Relaxed structures: P-3m1 Ti2O(01-11) on P21/c Ca3WO6(001)

4 cells of Ti2O(01-11) on 2 of Ca3WO6(001), with [2-1-10] along [010]; the film is strained by +1.3% and −1.4% in the plane and +0.2% along its normal. The learned potential PET-MAD placed the film on the substrate, for up to three pairs of terminations. DFT then relaxed up to 6 Å on each side of the interface, with the rest of the substrate held and the rest of the film rigid, and the same atoms of each slab alone.

The interface (30 Ca, 84 O, 48 Ti and 10 W atoms), relaxed in r2SCAN+rVV10:
172
Lattice="0 5.8114 0 -11.0363 0 0 0 0 44.8" pbc="T T F"
O -10.364 5.48 6.633
O -4.846 5.48 6.633
Ca -8.356 0.311 6.973
Ca -2.838 0.311 6.973
O -8.647 2.595 6.955
O -3.129 2.595 6.955
Ca -10.784 3.37 6.998
Ca -5.266 3.37 6.998
O -7.267 4.553 8.249
O -1.749 4.553 8.249
O -6.479 1.985 8.432
O -0.961 1.985 8.432
Ca -10.963 0.022 8.761
Ca -5.445 0.022 8.761
W -8.107 2.909 8.755
W -2.589 2.909 8.755
O -9.737 3.881 9.138
O -4.219 3.881 9.138
O -9.005 1.234 9.238
O -3.487 1.234 9.238
O -7.56 3.202 10.583
O -2.042 3.202 10.583
Ca -10.854 2.562 10.709
Ca -5.335 2.562 10.709
Ca -8.279 5.456 10.807
Ca -2.761 5.456 10.807
O -6.073 0.319 10.967
O -0.554 0.319 10.967
O -10.042 4.208 12.185
O -4.524 4.208 12.185
O -9.39 1.016 12.347
O -3.872 1.016 12.347
W -10.963 0 12.751
W -5.445 0 12.751
Ca -8.204 2.906 12.751
Ca -2.686 2.906 12.751
O -7.018 4.796 13.156
O -1.499 4.796 13.156
O -6.365 1.604 13.318
O -0.847 1.604 13.318
O -10.335 5.5 14.546
O -4.817 5.5 14.546
Ca -8.123 0.348 14.695
Ca -2.605 0.348 14.695
Ca -5.549 3.253 14.791
Ca -0.031 3.253 14.791
O -8.856 2.595 14.94
O -3.338 2.595 14.94
O -7.307 4.51 16.168
O -1.789 4.51 16.168
O -6.655 1.89 16.331
O -1.137 1.89 16.331
Ca -10.987 0 16.735
Ca -5.469 0 16.735
W -8.228 2.906 16.735
W -2.71 2.906 16.735
O -9.801 3.922 17.139
O -4.283 3.922 17.139
O -9.149 1.302 17.301
O -3.631 1.302 17.301
O -7.6 3.217 18.53
O -2.082 3.217 18.53
Ca -10.907 2.558 18.678
Ca -5.389 2.558 18.678
Ca -8.333 5.464 18.775
Ca -2.815 5.464 18.775
O -6.122 0.311 18.924
O -0.604 0.311 18.924
O -9.489 1.124 20.122
O -10.091 4.208 20.152
O -4.573 4.208 20.152
O -3.921 1.027 20.333
W -10.941 0.051 20.674
W -5.497 5.79 20.725
Ca -8.261 2.87 20.818
Ca -2.748 2.947 20.795
O -7.027 4.757 21.242
O -1.463 4.791 21.208
O -6.416 1.549 21.394
O -0.863 1.595 21.387
O -10.088 5.563 22.325
Ca -2.592 0.448 22.538
O -4.758 5.447 22.483
Ca -11.012 3.513 22.728
Ca -7.918 0.297 22.972
O -9.109 2.366 23.043
O -3.443 2.467 23.043
Ca -5.592 3.225 22.968
Ca -10.739 0.682 24.218
O -1.525 5.043 24.326
O -1.121 2.311 24.402
O -6.72 1.707 24.493
O -6.977 4.452 24.519
Ca -5.086 0.22 24.56
W -2.62 3.547 24.57
O -9.713 4.504 24.694
W -8.348 3.113 24.789
O -4.442 3.934 24.979
O -8.928 1.174 25.523
O -2.948 0.755 25.788
Ti -7.165 1.237 26.544
Ti -1.598 2.385 26.474
Ti -9.54 5.16 26.611
Ti -1.641 5.264 26.625
O -0.121 0.868 26.776
Ti -7.052 4.082 26.802
O -0.092 3.825 26.905
Ti -4.077 3.914 26.92
O -5.585 5.55 26.86
Ti -9.642 2.349 26.981
O -5.599 2.519 27.001
Ti -4.069 1.097 27.201
Ti -0.468 0.96 28.886
Ti -0.468 3.872 28.93
Ti -5.999 2.491 29.024
O -9.941 5.329 29.045
Ti -5.966 5.398 28.967
Ti -8.368 0.942 29.133
O -9.923 2.421 29.066
O -4.402 3.943 29.088
O -4.416 1.03 29.17
Ti -2.821 2.49 29.209
Ti -8.396 3.894 29.198
Ti -2.824 5.352 29.206
Ti -4.739 1.004 31.226
Ti -10.265 2.435 31.182
Ti -4.738 3.908 31.214
Ti -10.274 5.344 31.183
O -8.711 0.99 31.305
O -3.181 2.454 31.335
O -8.71 3.895 31.323
O -3.179 5.358 31.33
Ti -1.628 1.005 31.459
Ti -7.146 2.458 31.459
Ti -1.628 3.911 31.459
Ti -7.146 5.364 31.459
Ti -9.047 0.968 33.454
Ti -3.529 2.421 33.454
Ti -9.047 3.874 33.454
Ti -3.529 5.326 33.454
O -1.971 0.991 33.581
O -7.489 2.444 33.581
O -1.971 3.896 33.581
O -7.489 5.349 33.581
Ti -5.931 0.99 33.708
Ti -0.413 2.442 33.708
Ti -5.931 3.895 33.708
Ti -0.413 5.348 33.708
Ti -2.29 0.985 35.69
Ti -7.809 2.438 35.69
Ti -2.29 3.891 35.69
Ti -7.809 5.343 35.69
O -6.283 0.991 35.804
O -0.765 2.444 35.804
O -6.283 3.897 35.804
O -0.765 5.35 35.804
Ti -10.258 0.994 35.966
Ti -4.74 2.447 35.966
Ti -10.258 3.9 35.966
Ti -4.74 5.353 35.966
Ti -6.456 0.992 37.876
Ti -0.938 2.445 37.876
Ti -6.456 3.898 37.876
Ti -0.938 5.351 37.876
Ti -3.487 1.001 38.109
Ti -9.005 2.454 38.109
Ti -3.487 3.907 38.109
Ti -9.005 5.36 38.109
O -10.441 0.997 38.209
O -4.923 2.45 38.209
O -10.441 3.903 38.209
O -4.923 5.356 38.209

The strained slab of P-3m1 Ti2O(01-11) alone (24 O and 48 Ti atoms), relaxed in r2SCAN+rVV10:
72
Lattice="0 5.8114 0 -11.0363 0 0 0 0 25.6" pbc="T T F"
O -0.237 1.001 7.032
O -5.755 2.454 7.032
O -0.237 3.907 7.032
O -5.755 5.36 7.032
Ti -7.224 1 7.122
Ti -1.706 2.453 7.121
Ti -7.224 3.906 7.122
Ti -1.706 5.359 7.121
Ti -4.266 1.001 7.386
Ti -9.784 2.454 7.386
Ti -4.265 3.907 7.386
Ti -9.784 5.36 7.386
Ti -0.447 0.999 9.277
Ti -5.965 2.452 9.277
Ti -0.447 3.905 9.277
Ti -5.965 5.358 9.277
O -4.431 1.001 9.447
O -9.949 2.454 9.447
O -4.431 3.907 9.447
O -9.949 5.36 9.447
Ti -8.378 1.003 9.567
Ti -2.859 2.456 9.567
Ti -8.378 3.909 9.567
Ti -2.859 5.362 9.567
Ti -4.764 0.998 11.543
Ti -10.282 2.45 11.543
Ti -4.764 3.903 11.543
Ti -10.282 5.356 11.543
O -8.722 1 11.675
O -3.204 2.453 11.675
O -8.722 3.906 11.675
O -3.204 5.359 11.675
Ti -1.646 1.012 11.803
Ti -7.164 2.465 11.803
Ti -1.646 3.918 11.803
Ti -7.164 5.371 11.803
Ti -9.065 0.975 13.797
Ti -3.547 2.428 13.797
Ti -9.065 3.881 13.797
Ti -3.547 5.333 13.797
O -1.989 0.998 13.925
O -7.507 2.451 13.925
O -1.989 3.903 13.925
O -7.507 5.356 13.925
Ti -5.949 0.997 14.051
Ti -0.431 2.449 14.051
Ti -5.949 3.902 14.051
Ti -0.431 5.355 14.051
Ti -2.308 0.992 16.034
Ti -7.827 2.445 16.034
Ti -2.308 3.898 16.034
Ti -7.827 5.351 16.034
O -6.301 0.998 16.148
O -0.783 2.451 16.148
O -6.301 3.904 16.148
O -0.783 5.357 16.148
Ti -10.277 1.001 16.31
Ti -4.758 2.454 16.31
Ti -10.277 3.907 16.31
Ti -4.758 5.36 16.31
Ti -6.474 0.999 18.22
Ti -0.956 2.452 18.22
Ti -6.474 3.905 18.22
Ti -0.956 5.358 18.22
Ti -3.506 1.008 18.453
Ti -9.024 2.461 18.453
Ti -3.506 3.914 18.453
Ti -9.024 5.367 18.453
O -10.459 1.004 18.552
O -4.941 2.457 18.552
O -10.459 3.91 18.552
O -4.941 5.363 18.552

The interface (30 Ca, 84 O, 48 Ti and 10 W atoms), relaxed in r2SCAN+rVV10:
172
Lattice="0 5.8114 0 -11.0363 0 0 0 0 46.08" pbc="T T F"
O -10.088 4.418 6.879
O -4.57 4.418 6.879
O -9.401 1.131 7.41
O -3.882 1.131 7.41
Ca -8.244 3.073 7.449
Ca -2.726 3.073 7.449
W -10.748 5.799 7.848
W -5.23 5.799 7.848
O -6.436 1.487 8.042
O -0.918 1.487 8.042
O -6.842 4.713 8.154
O -1.324 4.713 8.154
Ca -7.972 0.414 9.509
Ca -2.454 0.414 9.509
O -10.141 5.412 9.519
O -4.623 5.412 9.519
Ca -5.584 3.156 9.569
Ca -0.066 3.156 9.569
O -8.793 2.666 9.754
O -3.275 2.666 9.754
O -7.238 4.499 11.048
O -1.72 4.499 11.048
O -6.634 1.844 11.129
O -1.116 1.844 11.129
W -8.197 2.919 11.563
W -2.679 2.919 11.563
Ca -10.945 5.791 11.637
Ca -5.427 5.791 11.637
O -9.752 3.922 11.985
O -4.234 3.922 11.985
O -9.1 1.302 12.147
O -3.582 1.302 12.147
O -7.551 3.217 13.376
O -2.033 3.217 13.376
Ca -10.858 2.558 13.524
Ca -5.34 2.558 13.524
Ca -8.284 5.464 13.621
Ca -2.766 5.464 13.621
O -6.073 0.311 13.769
O -0.555 0.311 13.769
O -10.042 4.208 14.998
O -4.524 4.208 14.998
O -9.39 1.016 15.16
O -3.872 1.016 15.16
W -10.963 0 15.564
W -5.445 0 15.564
Ca -8.204 2.906 15.564
Ca -2.686 2.906 15.564
O -7.018 4.796 15.968
O -1.499 4.796 15.968
O -6.365 1.604 16.131
O -0.847 1.604 16.131
O -10.335 5.5 17.359
O -4.817 5.5 17.359
Ca -8.123 0.348 17.508
Ca -2.605 0.348 17.508
Ca -5.549 3.253 17.604
Ca -0.031 3.253 17.604
O -8.856 2.595 17.753
O -3.338 2.595 17.753
O -7.307 4.51 18.981
O -1.789 4.51 18.981
O -6.655 1.89 19.143
O -1.137 1.89 19.143
Ca -10.987 0 19.548
Ca -5.469 0 19.548
W -8.228 2.906 19.548
W -2.71 2.906 19.548
O -9.801 3.922 19.952
O -4.283 3.922 19.952
O -9.149 1.302 20.114
O -3.631 1.302 20.114
O -7.582 3.229 21.343
O -2.077 3.215 21.351
Ca -10.913 2.551 21.453
Ca -5.383 2.564 21.471
Ca -2.77 5.463 21.532
Ca -8.326 5.492 21.558
O -6.117 0.318 21.731
O -0.556 0.308 21.803
O -10.022 4.21 22.803
O -4.544 4.196 22.968
O -3.852 0.994 23.093
O -9.373 1.053 23.275
W -5.442 0.021 23.518
Ca -2.744 2.895 23.529
Ca -8.232 2.974 23.451
W -10.916 5.732 23.592
O -7.029 4.765 23.946
O -1.45 4.677 24.032
O -6.418 1.646 24.062
O -0.86 1.489 24.262
Ca -8.069 0.422 25.272
Ca -2.696 0.367 25.275
O -10.128 5.174 25.252
O -4.893 5.547 25.3
Ca -5.59 3.376 25.406
Ca -0.354 3.261 25.567
O -3.513 2.544 25.698
O -8.079 2.475 26.802
Ti -3.41 2.614 27.578
O -10.567 2.653 27.876
O -4.99 4.023 27.927
Ti -8.97 4.093 27.857
Ti -9.044 1.162 28.036
O -5.032 1.161 28.036
O -10.496 5.536 28.097
Ti -3.525 5.529 28.106
Ti -1.031 1.192 28.309
Ti -6.593 2.607 28.275
Ti -6.467 5.469 28.316
Ti -1.033 4.086 28.376
Ti -4.728 4.051 30.149
Ti -4.707 1.185 30.175
Ti -10.26 2.632 30.162
Ti -10.237 5.524 30.203
O -6.267 2.604 30.307
O -6.287 5.525 30.337
O -0.766 1.163 30.359
Ti -2.349 2.617 30.443
Ti -7.856 4.068 30.444
O -0.761 4.087 30.382
Ti -7.842 1.163 30.48
Ti -2.333 5.531 30.523
Ti -0.425 1.177 32.45
Ti -5.947 2.621 32.429
Ti -5.939 5.524 32.434
Ti -0.427 4.074 32.453
O -7.505 1.166 32.581
O -1.989 2.621 32.572
O -7.505 4.072 32.567
O -1.982 5.528 32.599
Ti -3.545 1.155 32.707
Ti -9.063 2.608 32.707
Ti -3.545 4.061 32.707
Ti -9.063 5.514 32.707
Ti -7.162 1.193 34.701
Ti -1.643 2.646 34.701
Ti -7.162 4.098 34.701
Ti -1.643 5.551 34.701
O -3.201 1.17 34.829
O -8.72 2.623 34.829
O -3.201 4.076 34.829
O -8.72 5.529 34.829
Ti -10.278 1.171 34.955
Ti -4.76 2.624 34.955
Ti -10.278 4.077 34.955
Ti -4.76 5.53 34.955
Ti -2.882 1.176 36.937
Ti -8.4 2.629 36.937
Ti -2.882 4.081 36.937
Ti -8.4 5.534 36.937
O -9.926 1.169 37.052
O -4.408 2.622 37.052
O -9.926 4.075 37.052
O -4.408 5.528 37.052
Ti -5.95 1.167 37.214
Ti -0.432 2.619 37.214
Ti -5.95 4.072 37.214
Ti -0.432 5.525 37.214
Ti -9.752 1.169 39.124
Ti -4.234 2.622 39.124
Ti -9.752 4.074 39.124
Ti -4.234 5.527 39.124
Ti -1.685 1.16 39.356
Ti -7.203 2.612 39.356
Ti -1.685 4.065 39.356
Ti -7.203 5.518 39.356
O -5.768 1.164 39.456
O -0.25 2.616 39.456
O -5.768 4.069 39.456
O -0.25 5.522 39.456
